Relaxed structures: P63/mmc La(0001) on P-1 Fe3Al2Si3(001)

7 cells of La(0001) on 3 of Fe3Al2Si3(001), with [1-100] along [010]; the film is strained by +3.1% and −4.4% in the plane and +0.7% along its normal. The learned potential PET-MAD placed the film on the substrate, for up to three pairs of terminations. DFT then relaxed up to 6 Å on each side of the interface, with the rest of the substrate held and the rest of the film rigid, and the same atoms of each slab alone.

The interface (Al48Fe72La28Si72), relaxed in r2SCAN+rVV10:
220
Lattice="-1.1557 6.1499 0 -13.667 0 0 0 0 51.2" pbc="T T F"
Al -13.064 2.809 6.798
Al -8.509 2.809 6.798
Al -3.953 2.809 6.798
Fe -10.792 2.778 7.285
Fe -6.236 2.778 7.285
Fe -1.68 2.778 7.285
Si -14.317 4.795 7.617
Si -9.761 4.795 7.617
Si -5.205 4.795 7.617
Fe -11.956 4.819 8.357
Fe -7.4 4.819 8.357
Fe -2.844 4.819 8.357
Al -9.876 1.001 8.488
Al -5.32 1.001 8.488
Al -0.765 1.001 8.488
Si -12.041 2.632 9.153
Si -7.486 2.632 9.153
Si -2.93 2.632 9.153
Fe -9.782 3.541 9.638
Fe -5.227 3.541 9.638
Fe -0.671 3.541 9.638
Si -13.19 5.757 9.894
Si -8.634 5.757 9.894
Si -4.078 5.757 9.894
Si -10.912 5.315 10.396
Si -6.356 5.315 10.396
Si -1.801 5.315 10.396
Fe -13.126 1.337 10.754
Fe -8.571 1.337 10.754
Fe -4.015 1.337 10.754
Si -10.812 2.232 11.236
Si -6.257 2.232 11.236
Si -1.701 2.232 11.236
Al -13.164 3.814 11.707
Al -8.609 3.814 11.707
Al -4.053 3.814 11.707
Fe -10.959 0.074 11.983
Fe -6.403 0.074 11.983
Fe -1.847 0.074 11.983
Si -13.173 0.279 12.795
Si -8.617 0.279 12.795
Si -4.062 0.279 12.795
Fe -11.964 2.206 13.177
Fe -7.409 2.206 13.177
Fe -2.853 2.206 13.177
Al -11.094 4.413 13.228
Al -6.538 4.413 13.228
Al -1.982 4.413 13.228
Al -9.683 2.453 13.899
Al -5.127 2.453 13.899
Al -0.571 2.453 13.899
Fe -13.368 4.66 13.95
Fe -8.812 4.66 13.95
Fe -4.256 4.66 13.95
Si -11.003 0.438 14.332
Si -6.448 0.438 14.332
Si -1.892 0.438 14.332
Fe -13.223 0.635 15.144
Fe -8.667 0.635 15.144
Fe -4.112 0.635 15.144
Al -12.156 3.068 15.414
Al -7.6 3.068 15.414
Al -3.044 3.068 15.414
Si -14.497 4.636 15.928
Si -9.941 4.636 15.928
Si -5.385 4.636 15.928
Fe -12.204 5.513 16.379
Fe -7.649 5.513 16.379
Fe -3.093 5.513 16.379
Si -9.888 1.515 16.743
Si -5.332 1.515 16.743
Si -0.777 1.515 16.743
Si -12.163 1.132 17.181
Si -7.607 1.132 17.181
Si -3.051 1.132 17.181
Fe -11.002 3.284 17.546
Fe -6.447 3.284 17.546
Fe -1.891 3.284 17.546
Si -13.266 4.161 17.997
Si -8.71 4.161 17.997
Si -4.154 4.161 17.997
Al -11.051 5.729 18.511
Al -6.495 5.729 18.511
Al -1.939 5.729 18.511
Fe -13.384 2.012 18.781
Fe -8.828 2.012 18.781
Fe -4.272 2.012 18.781
Si -11.047 2.209 19.593
Si -6.492 2.209 19.593
Si -1.936 2.209 19.593
Al -12.368 0.194 20.025
Al -7.812 0.194 20.025
Al -3.257 0.194 20.025
Fe -14.395 4.137 19.974
Fe -9.839 4.137 19.974
Fe -5.283 4.137 19.974
Fe -10.086 0.441 20.748
Fe -5.531 0.441 20.748
Fe -0.975 0.441 20.748
Al -12.113 4.384 20.697
Al -7.557 4.384 20.697
Al -3.001 4.384 20.697
Si -13.433 2.368 21.129
Si -8.878 2.368 21.129
Si -4.322 2.368 21.129
Fe -11.097 2.566 21.941
Fe -6.542 2.566 21.941
Fe -1.986 2.566 21.941
Al -14.586 4.999 22.211
Al -10.03 4.999 22.211
Al -5.475 4.999 22.211
Si -11.215 0.416 22.725
Si -6.66 0.416 22.725
Si -2.104 0.416 22.725
Fe -13.479 1.294 23.176
Fe -8.923 1.294 23.176
Fe -4.367 1.294 23.176
Si -12.318 3.446 23.54
Si -7.762 3.446 23.54
Si -3.207 3.446 23.54
Si -10.037 3.062 23.979
Si -5.482 3.062 23.979
Si -0.926 3.062 23.979
Fe -13.432 5.214 24.343
Fe -8.877 5.214 24.343
Fe -4.321 5.214 24.343
Si -11.14 6.092 24.794
Si -6.584 6.092 24.794
Si -2.029 6.092 24.794
Al -12.325 1.509 25.308
Al -7.769 1.509 25.308
Al -3.214 1.509 25.308
Fe -11.258 3.942 25.578
Fe -6.702 3.942 25.578
Fe -2.147 3.942 25.578
Si -13.477 4.14 26.39
Si -8.922 4.14 26.39
Si -4.366 4.14 26.39
Al -10.243 2.124 26.822
Al -5.687 2.124 26.822
Al -1.131 2.124 26.822
Fe -12.269 6.067 26.771
Fe -7.713 6.067 26.771
Fe -3.158 6.067 26.771
Al -13.387 0.165 27.494
Al -8.832 0.165 27.494
Al -4.276 0.165 27.494
Fe -12.516 2.371 27.545
Fe -7.961 2.371 27.545
Fe -3.405 2.371 27.545
Si -11.308 4.299 27.927
Si -6.752 4.299 27.927
Si -2.196 4.299 27.927
Fe -13.524 4.504 28.744
Fe -8.969 4.502 28.737
Fe -4.408 4.503 28.735
Al -11.311 0.762 29.022
Al -6.756 0.765 29.016
Al -2.194 0.766 29.023
Si -9.107 2.348 29.506
Si -4.549 2.348 29.495
Si -13.668 2.351 29.507
Fe -11.351 3.221 29.966
Fe -6.797 3.219 29.953
Fe -2.236 3.228 29.972
Si -10.171 5.409 30.333
Si -5.618 5.404 30.316
Si -1.054 5.4 30.357
Si -12.439 4.964 30.818
Si -7.886 4.966 30.8
Si -3.329 4.97 30.814
Fe -10.143 1.006 31.138
Fe -5.575 1.003 31.122
Fe -1.039 1.006 31.152
Si -12.46 1.88 31.554
Si -7.885 1.904 31.571
Si -3.337 1.889 31.555
Al -5.539 3.434 32.04
Al -10.106 3.461 32.101
Al -1.012 3.455 32.148
Fe -13.644 5.886 32.385
Fe -9.078 5.908 32.355
Fe -4.577 5.878 32.352
Si -2.123 5.754 33.232
Si -11.239 5.854 33.168
Si -6.793 5.914 33.166
Fe -13.69 1.777 33.571
Fe -9.142 1.809 33.563
Fe -4.593 1.809 33.569
Al -2.329 1.574 33.85
Al -11.426 1.673 33.852
Al -6.899 1.852 33.961
La -4.552 4.427 34.713
La -13.149 4.227 34.817
La -8.926 4.402 34.819
La -13.682 0.774 36.038
La -4.803 0.945 36.077
La -9.277 1.201 36.131
La -2.17 3.347 36.369
La -6.203 4.163 38.442
La -9.845 3.644 38.748
La -12.31 6.046 38.729
La -7.232 0.773 38.817
La -13.382 2.716 38.831
La -2.465 5.435 38.793
La -3.667 1.718 39.038
La -13.307 0.402 41.736
La -9.567 1.28 41.736
La -5.827 2.159 41.736
La -2.088 3.037 41.736
La -12.015 3.916 41.736
La -8.275 4.795 41.736
La -4.536 5.673 41.736
La -5.428 0.205 44.496
La -1.688 1.083 44.496
La -11.616 1.962 44.496
La -7.876 2.84 44.496
La -4.136 3.719 44.496
La -14.063 4.597 44.496
La -10.324 5.476 44.496

The strained slab of P63/mmc La(0001) alone (La28), relaxed in r2SCAN+rVV10:
28
Lattice="-1.1557 6.1499 0 -13.667 0 0 0 0 22.4" pbc="T T F"
La -9.774 0.21 6.881
La -6.048 1.113 6.909
La -2.303 1.985 6.881
La -12.255 2.849 6.901
La -8.479 3.738 6.91
La -4.793 4.613 6.895
La -14.663 5.516 6.921
La -3.732 0.698 9.702
La -13.665 1.583 9.717
La -9.921 2.436 9.705
La -6.18 3.334 9.725
La -2.444 4.217 9.684
La -12.355 5.075 9.713
La -8.64 5.964 9.704
La -9.606 0.117 12.791
La -5.867 0.996 12.791
La -2.127 1.875 12.791
La -12.054 2.753 12.791
La -8.314 3.632 12.791
La -4.574 4.51 12.791
La -14.502 5.389 12.791
La -11.655 0.799 15.551
La -7.915 1.677 15.551
La -4.175 2.556 15.551
La -14.102 3.435 15.551
La -10.363 4.313 15.551
La -6.623 5.192 15.551
La -2.883 6.07 15.551
